Relaxed structures: Pnma Cr3C2(001) on F-43m GaP(100)

2 cells of Cr3C2(001) on 2 of GaP(100), with [010] along [001]; the film is strained by +0.0% and −2.6% in the plane and +1.3% along its normal. The learned potential PET-MAD placed the film on the substrate, for up to three pairs of terminations. DFT then relaxed up to 6 Å on each side of the interface, with the rest of the substrate held and the rest of the film rigid, and the same atoms of each slab alone.

The interface (16 C, 24 Cr, 14 Ga and 14 P atoms), relaxed in r2SCAN+rVV10:
68
Lattice="3.8427 3.8427 0 -3.8427 3.8427 0 0 0 44.8" pbc="T T F"
P -1.919 3.831 7.294
Ga -3.376 3.841 8.987
Ga -0.467 3.842 8.991
P 0.002 1.92 10.269
P 0 5.765 10.269
Ga 1.923 1.947 11.649
Ga 1.922 5.737 11.647
P -1.922 3.842 12.991
P 1.921 3.842 13.018
Ga 0 0 14.357
Ga 0 3.843 14.357
P 0 1.921 15.716
P 0 5.764 15.716
Ga -1.921 1.921 17.075
Ga 1.921 1.921 17.075
P -1.921 3.843 18.433
P 1.921 3.843 18.433
Ga 0 0 19.792
Ga 0 3.843 19.792
P 0.023 1.919 21.122
P -0.031 5.766 21.167
Ga -1.89 1.936 22.447
Ga 1.876 1.907 22.576
P -1.97 3.758 23.898
P 1.848 3.927 23.858
Ga -0.072 4.144 25.339
Ga -0.148 7.37 25.265
P 0.936 1.912 25.973
Cr -0.94 5.778 27.272
Cr -3.169 4.184 27.632
Cr 2.052 4.641 27.846
Cr 0.214 2.874 27.86
C -1.285 4.211 28.231
C 0.709 6.13 28.156
C -0.372 1.419 29.092
C 1.53 3.379 29.202
Cr -1.772 2.801 29.431
Cr 0.135 4.78 29.477
Cr -2.299 5.302 29.743
Cr -0.408 7.152 29.736
C -0.698 3.662 31.004
C 1.22 5.585 30.997
Cr -0.564 1.605 31.212
Cr 1.352 3.529 31.237
Cr -2.518 3.561 31.766
Cr -0.599 5.475 31.789
C 1.204 1.756 32.079
C 3.12 3.685 32.08
Cr -0.395 3.355 33.214
Cr 1.526 5.277 33.214
Cr 0.105 0.933 33.606
Cr 2.026 2.854 33.606
C -2.309 3.346 33.806
C -0.388 5.268 33.806
C 0.694 2.263 34.982
C 2.615 4.185 34.982
Cr -1.739 4.695 35.195
Cr 0.182 6.617 35.195
Cr -1.252 2.291 35.423
Cr 0.67 4.212 35.423
C -2.913 3.949 36.778
C -0.992 5.87 36.778
Cr 0.838 2.119 36.973
Cr 2.759 4.04 36.973
Cr -1.009 3.965 37.359
Cr 0.913 5.886 37.359
C -1.007 2.041 37.524
C 0.915 3.962 37.524

The strained slab of Pnma Cr3C2(001) alone (16 C and 24 Cr atoms), relaxed in r2SCAN+rVV10:
40
Lattice="3.8427 3.8427 0 -3.8427 3.8427 0 0 0 23.04" pbc="T T F"
Cr -3.211 4.21 6.62
Cr -1.29 6.131 6.62
Cr 0.143 2.777 6.798
Cr 2.064 4.698 6.798
C -1.294 4.213 7.006
C 0.627 6.135 7.006
C -0.425 1.423 8.091
C 1.497 3.344 8.091
Cr -1.819 2.817 8.344
Cr 0.102 4.739 8.344
Cr -2.334 5.254 8.664
Cr -0.413 7.175 8.664
C -0.739 3.658 9.867
C 1.182 5.58 9.867
Cr -0.597 1.595 10.147
Cr 1.324 3.517 10.147
Cr -2.532 3.53 10.699
Cr -0.61 5.451 10.699
C 1.181 1.738 10.989
C 3.103 3.659 10.989
Cr -0.415 3.336 12.129
Cr 1.506 5.257 12.129
Cr 0.085 0.913 12.521
Cr 2.006 2.834 12.521
C -2.329 3.327 12.722
C -0.408 5.248 12.722
C 0.674 2.244 13.898
C 2.595 4.165 13.898
Cr -1.759 4.675 14.11
Cr 0.162 6.597 14.11
Cr -1.272 2.271 14.338
Cr 0.65 4.193 14.338
C -2.933 3.929 15.694
C -1.012 5.851 15.694
Cr 0.818 2.099 15.888
Cr 2.739 4.021 15.888
Cr -1.029 3.945 16.275
Cr 0.893 5.866 16.275
C -1.027 2.021 16.439
C 0.895 3.943 16.439

The interface (16 C, 24 Cr, 14 Ga and 14 P atoms), relaxed in r2SCAN+rVV10:
68
Lattice="3.8427 3.8427 0 -3.8427 3.8427 0 0 0 43.2" pbc="T T F"
Ga 1.922 1.923 7.376
P -1.916 3.591 7.507
P 1.925 4.096 7.506
Ga -3.838 3.842 8.953
Ga 0.003 3.841 8.954
P 0.007 1.92 10.338
P -0.002 5.763 10.337
Ga -1.92 1.922 11.685
Ga -1.917 5.763 11.693
P -1.921 3.843 13.046
P 1.921 3.843 13.046
Ga 0 0 14.405
Ga 0 3.843 14.405
P 0 1.921 15.764
P 0 5.764 15.764
Ga -1.921 1.921 17.122
Ga 1.921 1.921 17.122
P -1.921 3.843 18.481
P 1.921 3.843 18.481
Ga -0.009 3.858 19.818
Ga -3.833 3.85 19.859
P -0.01 1.969 21.184
P 0.028 5.744 21.216
Ga 1.927 2.014 22.532
Ga 1.951 5.723 22.627
P -2.267 3.918 23.861
P 2.3 3.852 24.105
Ga -0.114 3.359 24.527
Cr 0.119 6.857 25.864
Cr -1.874 4.87 25.995
Cr -0.47 1.52 26.204
Cr 1.5 3.506 26.273
C -1.887 3 26.539
C 0.007 4.95 26.459
C 0.909 2.108 27.519
C 2.863 4.011 27.566
Cr -0.468 3.518 27.795
Cr 1.442 5.413 27.768
Cr -2.912 4.042 28.077
Cr -0.994 5.964 28.116
C -1.311 2.428 29.32
C 0.61 4.349 29.323
Cr 0.751 2.281 29.581
Cr 2.669 4.217 29.591
Cr -1.19 4.226 30.138
Cr 0.734 6.15 30.135
C -3.238 4.356 30.434
C -1.321 6.281 30.428
Cr -0.988 2.107 31.57
Cr 0.934 4.029 31.57
Cr 1.434 1.606 31.963
Cr 3.355 3.527 31.963
C -0.981 4.02 32.163
C 0.941 5.941 32.163
C 0.101 1.015 33.339
C 2.023 2.937 33.339
Cr -2.331 3.447 33.552
Cr -0.41 5.368 33.552
Cr 0.077 2.964 33.78
Cr 1.999 4.886 33.78
C -1.584 4.622 35.135
C 0.337 6.544 35.135
Cr 0.245 0.871 35.33
Cr 2.167 2.792 35.33
Cr -1.601 2.716 35.716
Cr 0.32 4.638 35.716
C 0.322 2.714 35.881
C 2.243 4.636 35.881

The interface (16 C, 24 Cr, 14 Ga and 14 P atoms), relaxed in r2SCAN+rVV10:
68
Lattice="3.8427 3.8427 0 -3.8427 3.8427 0 0 0 43.2" pbc="T T F"
P -1.919 3.831 6.572
Ga -3.376 3.841 8.265
Ga -0.467 3.842 8.27
P 0.002 1.92 9.547
P 0 5.765 9.547
Ga 1.923 1.947 10.928
Ga 1.922 5.737 10.926
P -1.922 3.842 12.27
P 1.921 3.842 12.297
Ga 0 0 13.636
Ga 0 3.843 13.636
P 0 1.921 14.995
P 0 5.764 14.995
Ga -1.921 1.921 16.353
Ga 1.921 1.921 16.353
P -1.921 3.843 17.712
P 1.921 3.843 17.712
Ga 0 0 19.07
Ga 0 3.843 19.07
P -0.043 1.923 20.398
P 0.006 5.767 20.454
Ga 1.856 1.921 21.731
Ga -1.894 1.928 21.85
P 1.922 3.776 23.151
P -1.905 3.922 23.159
Ga 0.053 4.271 24.512
Ga 0.028 7.311 24.523
P -0.769 1.853 25.554
Cr 0.944 5.801 26.635
Cr -0.972 3.863 26.814
C -1.054 5.824 26.818
C -2.892 3.854 26.953
Cr 0.952 1.901 27.296
Cr 2.882 3.843 27.254
C -1.1 2.034 27.682
C 0.825 3.989 27.662
Cr -2.687 3.625 28.881
Cr -0.735 5.527 28.856
Cr -0.265 3.136 29.14
Cr 1.665 5.042 29.134
C 1.168 1.703 29.348
C 3.087 3.616 29.347
C -1.611 2.558 30.536
C 0.313 4.478 30.533
Cr -0.196 1.138 30.723
Cr 1.731 3.06 30.715
Cr -1.612 4.481 31.052
Cr 0.309 6.401 31.067
C 0.636 2.231 32.25
C 2.558 4.152 32.25
Cr -1.422 2.368 32.541
Cr 0.499 4.289 32.541
Cr -3.341 4.286 33.087
Cr -1.42 6.208 33.087
C -1.287 4.153 33.366
C 0.635 6.074 33.366
Cr 0.29 2.578 34.549
Cr 2.211 4.5 34.549
Cr -2.14 3.086 34.927
Cr -0.219 5.007 34.927
C 0.303 0.64 35.143
C 2.225 2.561 35.143
C -0.738 3.602 36.199
C 1.183 5.523 36.199
Cr -2.196 5.063 36.454
Cr -0.275 6.984 36.454
Cr -0.752 1.69 36.63
Cr 1.169 3.612 36.63

The strained slab of Pnma Cr3C2(001) alone (16 C and 24 Cr atoms), relaxed in r2SCAN+rVV10:
40
Lattice="3.8427 3.8427 0 -3.8427 3.8427 0 0 0 23.04" pbc="T T F"
C -2.94 3.838 6.624
C -1.019 5.759 6.624
Cr -1.028 3.848 6.779
Cr 0.893 5.769 6.779
Cr 0.972 1.848 7.14
Cr 2.893 3.769 7.14
C -1.034 1.932 7.374
C 0.887 3.853 7.373
Cr -2.717 3.615 8.715
Cr -0.795 5.536 8.715
Cr -0.302 3.121 8.929
Cr 1.619 5.043 8.929
C 1.115 1.704 9.165
C 3.036 3.626 9.165
C -1.648 2.546 10.315
C 0.273 4.468 10.315
Cr -0.224 1.122 10.531
Cr 1.697 3.043 10.532
Cr -1.645 4.465 10.892
Cr 0.276 6.386 10.892
C 0.601 2.218 12.057
C 2.523 4.139 12.057
Cr -1.457 2.355 12.347
Cr 0.464 4.277 12.347
Cr -3.376 4.274 12.893
Cr -1.455 6.195 12.893
C -1.322 4.14 13.172
C 0.6 6.062 13.172
Cr 0.255 2.566 14.356
Cr 2.176 4.487 14.356
Cr -2.175 3.073 14.733
Cr -0.254 4.995 14.733
C 0.268 0.627 14.949
C 2.19 2.548 14.949
C -0.773 3.589 16.006
C 1.149 5.511 16.006
Cr -2.231 5.05 16.26
Cr -0.31 6.972 16.26
Cr -0.787 1.678 16.436
Cr 1.134 3.599 16.436
